Relaxed point defects in Ti2SiC (P63/mmc)

Each is one defect in a periodic cell, named by the atoms that it adds and removes. Nearby atoms may have rearranged, and its site needn't be the most stable one. Unless it was free, the lattice is the bulk crystal's, which may come from another functional.

One interstitial H atom (C18HSi18Ti36), relaxed in PBEsol with the lattice free:
73
Lattice="4.521 7.8306 0 4.521 -7.8306 0 0 0 -12.8082" pbc="T T T"
C 4.523 -7.825 -12.796
Ti 4.523 -4.326 -11.664
Ti 3.032 -1.744 -11.664
Ti 6.013 -1.744 -11.664
Ti 1.506 0.874 -11.623
Ti 4.523 0.875 -11.639
Ti 7.539 0.874 -11.623
Ti 3.015 3.486 -11.639
Ti 6.03 3.486 -11.639
Ti 4.523 6.098 -11.623
Si 4.523 -5.958 -9.632
Si 3.009 -3.479 -9.614
Si 6.036 -3.479 -9.614
Si 1.618 -0.928 -9.632
Si 4.523 -0.857 -9.614
Si 7.427 -0.928 -9.632
Si 3.011 1.743 -9.607
Si 6.034 1.743 -9.607
Si 4.523 4.361 -9.607
H 4.523 -7.825 -8.566
Ti 4.523 -4.336 -7.567
Ti 3.023 -1.739 -7.567
Ti 6.022 -1.739 -7.567
Ti 1.489 0.864 -7.598
Ti 4.523 0.874 -7.582
Ti 7.556 0.864 -7.598
Ti 3.014 3.486 -7.582
Ti 6.031 3.486 -7.582
Ti 4.523 6.119 -7.598
C 3.014 -5.217 -6.41
C 1.506 -2.605 -6.41
C 4.523 -2.605 -6.393
C 3.015 0.008 -6.41
C 6.03 0.008 -6.41
C 1.51 2.614 -6.41
C 4.523 2.616 -6.411
C 3.018 5.225 -6.41
C 4.523 -7.825 -6.343
Ti 4.523 -6.082 -5.233
Ti 3.011 -3.478 -5.229
Ti 6.034 -3.478 -5.229
Ti 1.511 -0.866 -5.233
Ti 4.523 -0.859 -5.229
Ti 7.534 -0.866 -5.233
Ti 3.013 1.744 -5.241
Ti 6.032 1.744 -5.241
Ti 4.523 4.358 -5.241
Si 4.523 -4.343 -3.205
Si 3.017 -1.736 -3.205
Si 6.028 -1.736 -3.205
Si 1.502 0.871 -3.202
Si 4.523 0.891 -3.209
Si 7.543 0.871 -3.202
Si 3.029 3.478 -3.209
Si 6.016 3.478 -3.209
Si 4.523 6.104 -3.202
Ti 4.523 -6.088 -1.167
Ti 3.01 -3.478 -1.188
Ti 6.035 -3.478 -1.188
Ti 1.506 -0.863 -1.167
Ti 4.523 -0.858 -1.188
Ti 7.539 -0.863 -1.167
Ti 3.015 1.745 -1.171
Ti 6.031 1.745 -1.171
Ti 4.523 4.357 -1.171
C 3.014 -5.216 -0.005
C 1.507 -2.605 -0.005
C 4.523 -2.605 -0.033
C 3.015 0.007 -0.005
C 6.03 0.007 -0.005
C 1.51 2.614 -0.005
C 4.523 2.616 -0.002
C 3.017 5.225 -0.005
